Relaxed surfaces of RbSc4IrFeTe2 (P4/mmm)

Miller indices refer to the conventional cell with roughly a = 4.6 Å, c = 11.1 Å. A slab's termination, or an adsorbate's site, needn't be the most stable one. Unless it was free, the lattice is the bulk crystal's, which may come from another functional.

A (001) slab with Rb beyond the crystal's formula (FeIrRb2Sc4Te2, net moment 0.6 μB), relaxed in r2SCAN:
10
Lattice="4.5801 0 0 0 4.5801 0 0 0 27.0557" pbc="T T F"
Rb 0 0 8.351
Te 2.29 2.29 9.926
Sc 2.29 0 12.003
Sc 0 2.29 12.003
Ir 0 0 13.528
Fe 2.29 2.29 13.528
Sc 2.29 0 15.053
Sc 0 2.29 15.053
Te 2.29 2.29 17.13
Rb 0 0 18.705
